Relaxed surfaces of CaYN7Hf8C3 (P2/m)

Miller indices refer to the conventional cell with roughly a = 5.6 Å, b = 3.3 Å, c = 13.6 Å, beta = 98.0°. A slab's termination, or an adsorbate's site, needn't be the most stable one. Unless it was free, the lattice is the bulk crystal's, which may come from another functional.

A (113) slab with O added as an adsorbate (12 C, 4 Ca, 32 Hf, 28 N, 1 O and 4 Y atoms), relaxed in RPBE with the first 40 atoms held:
81
Lattice="6.5819 0 0 -3.277 16.5736 0 0 0 22.5563" pbc="T T F"
Ca 1.646 1.65 6.332
N 3.275 16.32 6.377
Y 4.946 1.658 6.474
N 3.321 3.496 6.52
C 0.025 6.663 6.535
C 0.022 9.92 6.539
C 0.009 13.173 6.515
N 0.041 16.348 6.478
N -0.007 3.489 6.582
N 3.281 6.662 6.57
N 3.29 9.923 6.567
N 3.302 13.179 6.578
Hf -1.633 14.827 6.626
Hf 1.658 14.819 6.62
Hf 1.644 5.033 6.689
Hf 4.948 5.038 6.671
Hf -1.621 8.3 6.669
Hf 1.639 8.293 6.695
Hf -1.625 11.549 6.664
Hf 1.636 11.539 6.685
N 1.647 14.76 8.724
Ca 0.006 0.02 8.85
Y 3.281 0.041 8.849
N 4.934 1.784 8.822
N 1.647 5.011 8.8
C 4.95 5.006 8.828
C -1.634 8.291 8.842
N 1.655 8.288 8.816
N 1.658 11.575 8.837
N -1.624 14.778 8.751
N 1.66 1.806 8.897
Hf -0.005 3.346 8.87
Hf 3.298 3.367 8.879
Hf -0.025 6.65 8.914
Hf 3.332 6.653 8.921
Hf -0.024 9.938 8.921
Hf 3.327 9.933 8.926
C -1.64 11.574 8.86
Hf 0 13.177 8.885
Hf 3.317 13.176 8.892
Hf 4.916 5.012 11.143
N 0.001 13.113 11.085
Hf 1.66 1.757 11.188
Hf 4.924 1.755 11.179
N 0.004 3.368 11.226
C 3.302 3.369 11.201
Hf 1.686 5.014 11.152
C 3.296 6.663 11.22
Hf -1.644 8.312 11.16
Hf 1.649 8.324 11.184
N 0.02 9.95 11.21
C 3.292 9.934 11.22
Hf -1.602 11.56 11.222
Hf 1.631 11.581 11.236
N 3.311 13.163 11.203
Y -1.597 14.887 11.241
Ca 1.641 14.904 11.24
N 0.014 0.171 11.346
N 3.286 0.152 11.326
N 0.005 6.665 11.256
Hf 0.027 3.408 13.377
Hf 3.287 3.388 13.4
Hf 0.023 6.677 13.386
Hf 3.28 6.66 13.399
Hf 3.304 9.919 13.385
N -1.751 11.501 13.398
N 1.756 11.511 13.365
Hf -0.002 0.121 13.457
Hf 3.289 0.079 13.459
C 1.654 1.772 13.542
N 4.948 1.774 13.481
C 1.637 5.03 13.511
N 4.952 5.026 13.478
N -1.631 8.287 13.504
C 1.646 8.28 13.53
Y 3.294 13.291 13.561
N -1.651 15.172 13.608
N 1.694 15.209 13.726
Hf 0.023 10.024 13.834
Ca 0.012 13.073 14.284
O 0.03 10.966 15.46

A (113) slab with O added as an adsorbate (12 C, 4 Ca, 32 Hf, 28 N, 1 O and 4 Y atoms), relaxed in RPBE with the first 40 atoms held:
81
Lattice="6.5819 0 0 -3.277 16.5736 0 0 0 22.5563" pbc="T T F"
Ca 1.646 1.65 6.332
N 3.275 16.32 6.377
Y 4.946 1.658 6.474
N 3.321 3.496 6.52
C 0.025 6.663 6.535
C 0.022 9.92 6.539
C 0.009 13.173 6.515
N 0.041 16.348 6.478
N -0.007 3.489 6.582
N 3.281 6.662 6.57
N 3.29 9.923 6.567
N 3.302 13.179 6.578
Hf -1.633 14.827 6.626
Hf 1.658 14.819 6.62
Hf 1.644 5.033 6.689
Hf 4.948 5.038 6.671
Hf -1.621 8.3 6.669
Hf 1.639 8.293 6.695
Hf -1.625 11.549 6.664
Hf 1.636 11.539 6.685
N 1.647 14.76 8.724
Ca 0.006 0.02 8.85
Y 3.281 0.041 8.849
N 4.934 1.784 8.822
N 1.647 5.011 8.8
C 4.95 5.006 8.828
C -1.634 8.291 8.842
N 1.655 8.288 8.816
N 1.658 11.575 8.837
N -1.624 14.778 8.751
N 1.66 1.806 8.897
Hf -0.005 3.346 8.87
Hf 3.298 3.367 8.879
Hf -0.025 6.65 8.914
Hf 3.332 6.653 8.921
Hf -0.024 9.938 8.921
Hf 3.327 9.933 8.926
C -1.64 11.574 8.86
Hf 0 13.177 8.885
Hf 3.317 13.176 8.892
Hf 1.682 5.008 11.138
Hf 4.916 5.008 11.132
Hf 1.685 8.293 11.148
Hf 4.914 8.289 11.131
N -0.005 13.121 11.092
Hf 1.66 1.771 11.178
Hf 4.926 1.765 11.17
N 0.003 3.373 11.217
C 3.301 3.373 11.195
N 0.007 6.659 11.237
C 3.296 6.655 11.211
N 0.023 9.937 11.249
C 3.285 9.943 11.226
Hf -1.644 11.602 11.24
N 3.313 13.142 11.186
N 0.002 0.187 11.344
N 3.29 0.166 11.316
Hf 1.671 11.627 11.257
Y -1.628 14.884 11.281
Ca 1.649 14.886 11.318
Hf 0.026 3.419 13.37
Hf 3.286 3.402 13.393
Hf 3.283 6.645 13.386
Hf 0.025 6.657 13.362
Hf 0.022 9.926 13.369
Hf 3.303 9.907 13.395
N -1.63 11.331 13.41
Hf 3.287 0.125 13.457
Hf -0.002 0.163 13.464
C 1.648 1.819 13.535
N 4.946 1.827 13.461
C 1.639 5.039 13.503
N 4.952 5.033 13.469
N -1.624 8.259 13.471
C 1.641 8.259 13.495
N 1.657 11.405 13.484
N -1.644 15.304 13.524
N 1.67 15.318 13.796
Y 3.29 13.346 14.034
Ca -0.231 13.337 14.439
O -2.052 13.228 15.585

A (113) slab with O added as an adsorbate (12 C, 4 Ca, 32 Hf, 28 N, 1 O and 4 Y atoms), relaxed in RPBE with the first 40 atoms held:
81
Lattice="6.5819 0 0 -3.277 16.5736 0 0 0 22.5563" pbc="T T F"
Ca 1.646 1.65 6.332
N 3.275 16.32 6.377
Y 4.946 1.658 6.474
N 3.321 3.496 6.52
C 0.025 6.663 6.535
C 0.022 9.92 6.539
C 0.009 13.173 6.515
N 0.041 16.348 6.478
N -0.007 3.489 6.582
N 3.281 6.662 6.57
N 3.29 9.923 6.567
N 3.302 13.179 6.578
Hf -1.633 14.827 6.626
Hf 1.658 14.819 6.62
Hf 1.644 5.033 6.689
Hf 4.948 5.038 6.671
Hf -1.621 8.3 6.669
Hf 1.639 8.293 6.695
Hf -1.625 11.549 6.664
Hf 1.636 11.539 6.685
N 1.647 14.76 8.724
Ca 0.006 0.02 8.85
Y 3.281 0.041 8.849
N 4.934 1.784 8.822
N 1.647 5.011 8.8
C 4.95 5.006 8.828
C -1.634 8.291 8.842
N 1.655 8.288 8.816
N 1.658 11.575 8.837
N -1.624 14.778 8.751
N 1.66 1.806 8.897
Hf -0.005 3.346 8.87
Hf 3.298 3.367 8.879
Hf -0.025 6.65 8.914
Hf 3.332 6.653 8.921
Hf -0.024 9.938 8.921
Hf 3.327 9.933 8.926
C -1.64 11.574 8.86
Hf 0 13.177 8.885
Hf 3.317 13.176 8.892
Hf 4.917 5.011 11.143
N -0.006 13.155 11.101
Hf 1.66 1.756 11.189
Hf 4.925 1.758 11.179
N 0.004 3.366 11.227
C 3.301 3.37 11.203
Hf 1.683 5.012 11.152
N 0.008 6.654 11.248
C 3.298 6.66 11.225
Hf 1.705 8.318 11.171
Hf 4.897 8.308 11.151
N 0.017 9.922 11.223
C 3.291 9.943 11.238
Hf -1.669 11.573 11.208
Hf 1.696 11.594 11.217
N 3.312 13.128 11.194
N 3.283 0.156 11.323
Y -1.641 14.882 11.256
Ca 1.67 14.898 11.257
N 0.013 0.168 11.356
Hf 0.006 9.941 13.339
N -1.517 11.478 13.343
N 1.536 11.494 13.309
Hf 0.024 3.401 13.38
Hf 3.283 3.399 13.401
Hf 0.031 6.667 13.372
Hf 3.289 6.671 13.403
Hf 0.004 0.093 13.471
Hf 3.3 0.112 13.455
C 1.649 1.779 13.544
N 4.939 1.779 13.483
C 1.639 5.035 13.512
N 4.954 5.032 13.48
N -1.628 8.297 13.505
C 1.643 8.293 13.531
N -1.652 15.18 13.607
Hf 3.285 10.011 13.717
Ca 0.018 13.314 13.731
N 1.67 15.223 13.73
Y 3.298 13.065 13.963
O 3.278 11.297 15.246

A (113) slab with O added as an adsorbate (12 C, 4 Ca, 32 Hf, 28 N, 1 O and 4 Y atoms), relaxed in RPBE with the first 40 atoms held:
81
Lattice="6.5819 0 0 -3.277 16.5736 0 0 0 22.5563" pbc="T T F"
Ca 1.646 1.65 6.332
N 3.275 16.32 6.377
Y 4.946 1.658 6.474
N 3.321 3.496 6.52
C 0.025 6.663 6.535
C 0.022 9.92 6.539
C 0.009 13.173 6.515
N 0.041 16.348 6.478
N -0.007 3.489 6.582
N 3.281 6.662 6.57
N 3.29 9.923 6.567
N 3.302 13.179 6.578
Hf -1.633 14.827 6.626
Hf 1.658 14.819 6.62
Hf 1.644 5.033 6.689
Hf 4.948 5.038 6.671
Hf -1.621 8.3 6.669
Hf 1.639 8.293 6.695
Hf -1.625 11.549 6.664
Hf 1.636 11.539 6.685
N 1.647 14.76 8.724
Ca 0.006 0.02 8.85
Y 3.281 0.041 8.849
N 4.934 1.784 8.822
N 1.647 5.011 8.8
C 4.95 5.006 8.828
C -1.634 8.291 8.842
N 1.655 8.288 8.816
N 1.658 11.575 8.837
N -1.624 14.778 8.751
N 1.66 1.806 8.897
Hf -0.005 3.346 8.87
Hf 3.298 3.367 8.879
Hf -0.025 6.65 8.914
Hf 3.332 6.653 8.921
Hf -0.024 9.938 8.921
Hf 3.327 9.933 8.926
C -1.64 11.574 8.86
Hf 0 13.177 8.885
Hf 3.317 13.176 8.892
Hf 1.685 5.001 11.138
Hf 4.911 5.001 11.136
Hf 4.91 8.285 11.143
N 3.282 0.2 11.151
Hf 1.698 1.701 11.225
Hf 4.891 1.705 11.22
N -0.005 3.355 11.216
C 3.303 3.352 11.206
N 0.004 6.649 11.241
C 3.296 6.649 11.216
Hf 1.683 8.286 11.152
C 3.292 9.937 11.229
Hf -1.641 11.589 11.192
Hf 1.665 11.603 11.2
N 0 13.132 11.157
N 3.316 13.162 11.234
N 0.012 9.929 11.259
Y -1.587 14.94 11.275
Ca 1.633 14.951 11.264
N 0.02 0.171 11.359
Hf 0.032 3.379 13.379
Hf 3.279 3.379 13.412
Hf 0.021 6.632 13.364
Hf 3.279 6.63 13.391
Hf 0.016 9.906 13.369
Hf 3.293 9.908 13.39
Hf -0.002 0.089 13.49
C 1.618 1.806 13.524
N 4.964 1.781 13.456
C 1.639 5.024 13.505
N 4.95 5.022 13.477
N -1.624 8.273 13.471
C 1.636 8.273 13.506
N -1.65 11.421 13.525
N 1.659 11.437 13.468
Y 3.283 13.33 13.625
N -1.718 15.104 13.582
N 1.766 15.12 13.666
Ca 0.01 13.284 13.828
Hf 3.298 0.076 14.022
O 3.285 0.076 15.832

A (113) slab with OH added as an adsorbate (12 C, 4 Ca, 1 H, 32 Hf, 28 N, 1 O and 4 Y atoms), relaxed in RPBE with the first 40 atoms held:
82
Lattice="6.5819 0 0 -3.277 16.5736 0 0 0 22.5563" pbc="T T F"
Ca 1.646 1.65 6.332
N 3.275 16.32 6.377
Y 4.946 1.658 6.474
N 3.321 3.496 6.52
C 0.025 6.663 6.535
C 0.022 9.92 6.539
C 0.009 13.173 6.515
N 0.041 16.348 6.478
N -0.007 3.489 6.582
N 3.281 6.662 6.57
N 3.29 9.923 6.567
N 3.302 13.179 6.578
Hf -1.633 14.827 6.626
Hf 1.658 14.819 6.62
Hf 1.644 5.033 6.689
Hf 4.948 5.038 6.671
Hf -1.621 8.3 6.669
Hf 1.639 8.293 6.695
Hf -1.625 11.549 6.664
Hf 1.636 11.539 6.685
N 1.647 14.76 8.724
Ca 0.006 0.02 8.85
Y 3.281 0.041 8.849
N 4.934 1.784 8.822
N 1.647 5.011 8.8
C 4.95 5.006 8.828
C -1.634 8.291 8.842
N 1.655 8.288 8.816
N 1.658 11.575 8.837
N -1.624 14.778 8.751
N 1.66 1.806 8.897
Hf -0.005 3.346 8.87
Hf 3.298 3.367 8.879
Hf -0.025 6.65 8.914
Hf 3.332 6.653 8.921
Hf -0.024 9.938 8.921
Hf 3.327 9.933 8.926
C -1.64 11.574 8.86
Hf 0 13.177 8.885
Hf 3.317 13.176 8.892
Hf 1.685 5.003 11.138
Hf 4.915 5.005 11.133
Hf 1.684 8.292 11.145
Hf 4.91 8.288 11.133
N -0.005 13.126 11.131
Hf 1.661 1.769 11.17
Hf 4.926 1.764 11.164
N 0.003 3.37 11.219
C 3.302 3.369 11.196
N 0.006 6.652 11.241
C 3.296 6.651 11.213
C 3.287 9.937 11.227
Hf -1.642 11.59 11.216
Hf 1.671 11.619 11.225
N 3.312 13.148 11.241
Y -1.626 14.888 11.24
N 0.006 0.185 11.332
N 3.289 0.165 11.307
N 0.017 9.93 11.255
Ca 1.652 14.896 11.263
Hf 0.002 0.143 13.437
Hf 3.287 0.118 13.433
Hf 0.027 3.408 13.37
Hf 3.287 3.393 13.392
Hf 0.024 6.648 13.361
Hf 3.282 6.639 13.387
Hf 0.017 9.911 13.364
Hf 3.298 9.9 13.387
N -1.647 11.376 13.434
C 1.652 1.788 13.536
N 4.945 1.788 13.471
C 1.639 5.028 13.51
N 4.953 5.024 13.479
N -1.621 8.272 13.475
C 1.638 8.27 13.505
N 1.663 11.452 13.493
N -1.645 15.256 13.525
N 1.691 15.219 13.743
Y 3.321 13.307 13.84
Ca -0.098 13.29 14.071
O -1.954 13.194 15.664
H -1.98 13.945 16.279

A (113) slab with OH added as an adsorbate (12 C, 4 Ca, 1 H, 32 Hf, 28 N, 1 O and 4 Y atoms), relaxed in RPBE with the first 40 atoms held:
82
Lattice="6.5819 0 0 -3.277 16.5736 0 0 0 22.5563" pbc="T T F"
Ca 1.646 1.65 6.332
N 3.275 16.32 6.377
Y 4.946 1.658 6.474
N 3.321 3.496 6.52
C 0.025 6.663 6.535
C 0.022 9.92 6.539
C 0.009 13.173 6.515
N 0.041 16.348 6.478
N -0.007 3.489 6.582
N 3.281 6.662 6.57
N 3.29 9.923 6.567
N 3.302 13.179 6.578
Hf -1.633 14.827 6.626
Hf 1.658 14.819 6.62
Hf 1.644 5.033 6.689
Hf 4.948 5.038 6.671
Hf -1.621 8.3 6.669
Hf 1.639 8.293 6.695
Hf -1.625 11.549 6.664
Hf 1.636 11.539 6.685
N 1.647 14.76 8.724
Ca 0.006 0.02 8.85
Y 3.281 0.041 8.849
N 4.934 1.784 8.822
N 1.647 5.011 8.8
C 4.95 5.006 8.828
C -1.634 8.291 8.842
N 1.655 8.288 8.816
N 1.658 11.575 8.837
N -1.624 14.778 8.751
N 1.66 1.806 8.897
Hf -0.005 3.346 8.87
Hf 3.298 3.367 8.879
Hf -0.025 6.65 8.914
Hf 3.332 6.653 8.921
Hf -0.024 9.938 8.921
Hf 3.327 9.933 8.926
C -1.64 11.574 8.86
Hf 0 13.177 8.885
Hf 3.317 13.176 8.892
Hf 1.685 5.006 11.142
Hf 4.915 5.005 11.134
Hf 1.659 1.762 11.174
Hf 4.926 1.76 11.166
N 0.003 3.367 11.221
C 3.301 3.369 11.196
N 0.005 6.654 11.246
C 3.295 6.656 11.213
Hf 1.655 8.321 11.171
Hf 4.932 8.309 11.151
N 0.019 9.935 11.245
C 3.294 9.934 11.231
Hf -1.612 11.553 11.212
Hf 1.646 11.574 11.224
N 0.001 13.129 11.159
N 3.309 13.152 11.225
Y -1.616 14.899 11.209
Ca 1.653 14.917 11.209
N 0.012 0.179 11.332
N 3.285 0.162 11.306
Hf 0.001 0.119 13.436
Hf 3.293 0.114 13.43
Hf 0.025 3.398 13.371
Hf 3.285 3.391 13.393
Hf 0.019 6.644 13.367
Hf 3.282 6.647 13.383
Hf 3.309 9.905 13.387
N 1.698 11.47 13.441
C 1.653 1.768 13.536
N 4.944 1.765 13.478
C 1.637 5.021 13.51
N 4.953 5.021 13.479
N -1.629 8.272 13.467
C 1.643 8.272 13.515
N -1.686 11.466 13.473
Y 3.3 13.278 13.576
N -1.652 15.167 13.58
Hf 0.025 9.919 13.715
N 1.69 15.196 13.679
Ca 0.016 13.294 13.775
O -0.087 10.139 15.723
H 0.495 9.677 16.341

A (113) slab with OH added as an adsorbate (12 C, 4 Ca, 1 H, 32 Hf, 28 N, 1 O and 4 Y atoms), relaxed in RPBE with the first 40 atoms held:
82
Lattice="6.5819 0 0 -3.277 16.5736 0 0 0 22.5563" pbc="T T F"
Ca 1.646 1.65 6.332
N 3.275 16.32 6.377
Y 4.946 1.658 6.474
N 3.321 3.496 6.52
C 0.025 6.663 6.535
C 0.022 9.92 6.539
C 0.009 13.173 6.515
N 0.041 16.348 6.478
N -0.007 3.489 6.582
N 3.281 6.662 6.57
N 3.29 9.923 6.567
N 3.302 13.179 6.578
Hf -1.633 14.827 6.626
Hf 1.658 14.819 6.62
Hf 1.644 5.033 6.689
Hf 4.948 5.038 6.671
Hf -1.621 8.3 6.669
Hf 1.639 8.293 6.695
Hf -1.625 11.549 6.664
Hf 1.636 11.539 6.685
N 1.647 14.76 8.724
Ca 0.006 0.02 8.85
Y 3.281 0.041 8.849
N 4.934 1.784 8.822
N 1.647 5.011 8.8
C 4.95 5.006 8.828
C -1.634 8.291 8.842
N 1.655 8.288 8.816
N 1.658 11.575 8.837
N -1.624 14.778 8.751
N 1.66 1.806 8.897
Hf -0.005 3.346 8.87
Hf 3.298 3.367 8.879
Hf -0.025 6.65 8.914
Hf 3.332 6.653 8.921
Hf -0.024 9.938 8.921
Hf 3.327 9.933 8.926
C -1.64 11.574 8.86
Hf 0 13.177 8.885
Hf 3.317 13.176 8.892
Hf 1.684 5.003 11.141
Hf 4.915 5.005 11.134
Hf 1.685 8.295 11.147
Hf 4.911 8.291 11.136
Hf 1.661 1.762 11.175
Hf 4.925 1.764 11.164
N 0.003 3.369 11.219
C 3.301 3.368 11.197
N 0.006 6.653 11.241
C 3.295 6.651 11.215
C 3.291 9.938 11.23
Hf -1.651 11.592 11.207
Hf 1.68 11.617 11.222
N -0.004 13.134 11.163
N 3.311 13.141 11.19
Y -1.638 14.886 11.242
Ca 1.663 14.905 11.244
N 0.01 0.184 11.336
N 3.281 0.163 11.307
N 0.015 9.931 11.255
Hf -0.005 0.137 13.442
Hf 3.292 0.109 13.436
Hf 0.024 3.405 13.37
Hf 3.285 3.391 13.394
Hf 0.024 6.649 13.363
Hf 3.284 6.644 13.388
Hf 0.013 9.91 13.366
Hf 3.294 9.915 13.391
N 1.656 11.44 13.442
C 1.648 1.784 13.534
N 4.943 1.78 13.476
C 1.639 5.027 13.511
N 4.953 5.026 13.48
N -1.621 8.277 13.476
C 1.638 8.277 13.509
N -1.638 11.418 13.484
N -1.649 15.2 13.572
N 1.672 15.236 13.675
Ca 0.009 13.289 13.811
Y 3.298 13.32 13.961
O 3.366 13.132 16.018
H 3.358 13.145 16.98

A (113) slab (12 C, 4 Ca, 32 Hf, 28 N and 4 Y atoms), relaxed in RPBE with the first 40 atoms held:
80
Lattice="6.5819 0 0 -3.277 16.5736 0 0 0 22.5563" pbc="T T F"
Ca 1.646 1.65 6.332
N 3.275 16.32 6.377
Y 4.946 1.658 6.474
N 3.321 3.496 6.52
C 0.025 6.663 6.535
C 0.022 9.92 6.539
C 0.009 13.173 6.515
N 0.041 16.348 6.478
N -0.007 3.489 6.582
N 3.281 6.662 6.57
N 3.29 9.923 6.567
N 3.302 13.179 6.578
Hf -1.633 14.827 6.626
Hf 1.658 14.819 6.62
Hf 1.644 5.033 6.689
Hf 4.948 5.038 6.671
Hf -1.621 8.3 6.669
Hf 1.639 8.293 6.695
Hf -1.625 11.549 6.664
Hf 1.636 11.539 6.685
N 1.647 14.76 8.724
Ca 0.006 0.02 8.85
Y 3.281 0.041 8.849
N 4.934 1.784 8.822
N 1.647 5.011 8.8
C 4.95 5.006 8.828
C -1.634 8.291 8.842
N 1.655 8.288 8.816
N 1.658 11.575 8.837
N -1.624 14.778 8.751
N 1.66 1.806 8.897
Hf -0.005 3.346 8.87
Hf 3.298 3.367 8.879
Hf -0.025 6.65 8.914
Hf 3.332 6.653 8.921
Hf -0.024 9.938 8.921
Hf 3.327 9.933 8.926
C -1.64 11.574 8.86
Hf 0 13.177 8.885
Hf 3.317 13.176 8.892
Hf 1.686 5.001 11.14
Hf 4.914 5.005 11.133
Hf 1.685 8.292 11.147
Hf 4.908 8.289 11.138
Hf 1.659 1.762 11.173
Hf 4.924 1.762 11.166
N 0.003 3.367 11.22
C 3.301 3.367 11.197
C 3.295 6.65 11.217
N 0.005 6.651 11.245
C 3.293 9.935 11.231
Hf -1.637 11.577 11.182
Hf 1.665 11.599 11.191
N 0 13.134 11.158
N 3.308 13.157 11.235
Y -1.621 14.904 11.206
Ca 1.652 14.922 11.207
N 0.01 0.181 11.333
N 3.283 0.163 11.306
N 0.014 9.93 11.261
Hf -0.002 0.124 13.436
Hf 3.29 0.114 13.431
Hf 0.025 3.401 13.371
Hf 3.285 3.39 13.393
Hf 0.022 6.645 13.363
Hf 3.282 6.639 13.389
Hf 0.015 9.905 13.37
Hf 3.293 9.904 13.389
C 1.651 1.767 13.54
N 4.942 1.763 13.481
C 1.638 5.021 13.515
N 4.952 5.019 13.489
N -1.62 8.282 13.482
C 1.635 8.281 13.518
N -1.661 11.447 13.532
N 1.667 11.454 13.473
Y 3.297 13.291 13.583
N -1.657 15.165 13.579
Ca 0.014 13.294 13.73
N 1.688 15.194 13.678
